Relaxed surfaces of SbAsS3 (Pnma)

Miller indices refer to the conventional cell with roughly a = 11.1 Å, b = 3.7 Å, c = 12.4 Å. A slab's termination, or an adsorbate's site, needn't be the most stable one. Unless it was free, the lattice is the bulk crystal's, which may come from another functional.

A (001) slab (4 As, 12 S and 4 Sb atoms), relaxed in r2SCAN+D4:
20
Lattice="3.7084 0 0 0 11.3078 0 0 0 24.4067" pbc="T T F"
S 0.927 9.256 7.175
S 2.781 6.366 7.87
As 2.781 10.746 7.895
S 0.927 1.417 8.697
Sb 0.927 7.517 9.079
Sb 2.781 3.663 9.719
S 2.781 10.027 9.993
As 0.927 0.546 10.762
S 0.927 4.953 10.842
S 2.781 2.047 11.637
S 2.781 7.701 12.77
As 0.927 6.2 13.645
S 0.927 10.606 13.564
S 2.781 4.374 14.414
Sb 2.781 9.317 14.687
Sb 0.927 1.864 15.328
S 0.927 7.071 15.709
S 2.781 0.712 16.537
As 2.781 5.092 16.512
S 0.927 3.602 17.232

A (103) slab (12 As, 36 S and 12 Sb atoms), relaxed in r2SCAN+D4:
60
Lattice="3.7084 0 0 0 35.7816 0 0 0 27.3422" pbc="T T F"
S 0.927 0.467 7.651
S 2.781 33.132 7.788
S 2.781 22.365 8.587
As 0.927 20.669 8.734
As 2.781 1.757 8.758
S 2.781 18.648 8.801
Sb 0.927 15.987 9.037
Sb 0.927 34.16 9.072
S 2.781 14.405 9.517
S 0.927 3.423 10.025
S 0.927 24.828 10.274
S 2.781 0.491 10.571
S 2.781 8.316 10.736
S 0.927 11.333 10.891
Sb 2.781 23.27 10.941
As 2.781 18.682 11.037
S 0.927 20.666 10.961
S 0.927 16.96 11.325
Sb 2.781 5.383 11.742
As 0.927 2.052 11.79
As 2.781 12.495 12.132
Sb 0.927 9.181 12.205
S 2.781 33.1 12.257
As 0.927 31.441 12.485
S 2.781 29.363 12.649
Sb 0.927 26.747 12.719
S 2.781 3.198 13.051
S 0.927 6.167 13.232
S 0.927 14.004 13.492
S 2.781 25.265 13.488
S 2.781 11.057 13.851
S 0.927 35.578 13.854
S 2.781 18.894 14.11
S 0.927 21.863 14.291
Sb 2.781 34.096 14.623
S 0.927 31.48 14.693
As 2.781 29.401 14.858
Sb 2.781 15.88 15.138
S 0.927 27.742 15.085
As 0.927 12.566 15.21
Sb 0.927 19.678 15.601
As 2.781 23.009 15.552
S 2.781 8.101 16.018
As 0.927 6.379 16.305
Sb 0.927 1.791 16.401
S 2.781 4.395 16.381
S 2.781 13.728 16.451
S 0.927 16.745 16.606
S 0.927 24.57 16.772
S 2.781 0.233 17.068
S 2.781 21.638 17.318
S 0.927 10.656 17.825
Sb 2.781 9.074 18.306
Sb 2.781 26.682 18.27
S 0.927 6.414 18.541
As 2.781 4.392 18.608
As 0.927 23.304 18.585
S 0.927 2.696 18.755
S 0.927 27.71 19.554
S 2.781 24.594 19.691

A (102) slab (12 As, 36 S and 12 Sb atoms), relaxed in r2SCAN+D4 with the first 38 atoms held:
60
Lattice="3.7084 0 0 0 25.3178 0 0 0 31.8739" pbc="T T F"
Sb 0.927 6.747 12.223
S 2.781 9.278 12.406
S 2.781 12.971 12.535
As 0.927 11.258 12.566
As 0.927 17.589 12.562
S 2.781 24.127 12.646
S 2.781 5.12 12.683
Sb 2.781 20.923 12.986
S 0.927 1.748 13.257
S 2.781 18.585 13.956
Sb 0.927 24.727 14.227
S 0.927 15.213 14.53
As 2.781 9.075 14.648
S 0.927 21.524 14.568
As 2.781 2.743 14.651
S 0.927 7.362 14.679
S 0.927 11.055 14.807
Sb 2.781 13.585 14.99
S 2.781 1.064 16.15
S 0.927 4.052 16.147
Sb 0.927 16.848 17.306
S 2.781 19.379 17.489
As 0.927 2.373 17.645
As 0.927 21.359 17.649
S 2.781 23.072 17.618
S 2.781 8.91 17.729
S 2.781 15.221 17.766
Sb 2.781 5.706 18.07
S 0.927 11.849 18.34
S 2.781 3.368 19.039
Sb 0.927 9.511 19.31
S 0.927 25.314 19.613
S 0.927 6.307 19.651
As 2.781 12.844 19.734
As 2.781 19.175 19.731
S 0.927 17.463 19.762
S 0.927 21.156 19.89
Sb 2.781 23.686 20.073
Sb 0.927 21.891 7.242
S 2.781 24.513 7.318
As 0.927 1.228 7.466
S 2.781 2.918 7.484
S 2.781 20.257 7.515
S 2.781 13.65 7.872
S 0.927 16.743 8.255
Sb 0.927 14.454 9.306
S 0.927 5.204 9.427
As 2.781 24.321 9.544
As 2.781 17.829 9.568
S 0.927 22.569 9.634
S 0.927 0.968 9.678
Sb 2.781 3.597 9.927
S 0.927 19.249 11.05
S 2.781 16.26 11.169
S 0.927 14.215 21.133
S 2.781 11.246 21.301
As 0.927 12.723 22.77
Sb 2.781 16.125 22.887
S 2.781 13.871 24.027
S 0.927 16.979 24.292

A (101) slab (8 As, 24 S and 8 Sb atoms), relaxed in r2SCAN+D4:
40
Lattice="3.7084 0 0 0 16.0434 0 0 0 31.3212" pbc="T T F"
S 2.781 0.862 7.631
S 0.927 3.731 8.871
S 2.781 7.305 9.003
Sb 0.927 1.23 9.233
Sb 0.927 8.944 9.231
S 2.781 11.456 10.134
As 2.781 4.399 10.429
As 0.927 13.296 10.912
S 2.781 2.444 11.525
S 2.781 14.885 11.539
S 0.927 8.864 11.717
As 2.781 10.546 12.189
S 0.927 5.319 12.271
S 0.927 12.361 12.936
As 0.927 3.299 13.243
S 0.927 0.349 14.104
Sb 2.781 14.715 14.068
Sb 2.781 6.353 14.571
S 2.781 3.863 14.891
S 2.781 9.514 15.058
S 0.927 6.529 16.264
S 0.927 12.18 16.43
Sb 0.927 9.69 16.751
S 2.781 15.695 17.217
Sb 0.927 1.329 17.253
As 2.781 12.745 18.079
S 2.781 3.682 18.385
As 0.927 5.497 19.132
S 2.781 10.725 19.051
S 2.781 7.179 19.605
S 0.927 1.158 19.782
S 0.927 13.599 19.797
As 2.781 2.748 20.409
As 0.927 11.644 20.892
S 0.927 4.587 21.187
Sb 2.781 7.1 22.09
Sb 2.781 14.813 22.088
S 0.927 8.738 22.318
S 2.781 12.312 22.451
S 0.927 15.182 23.69
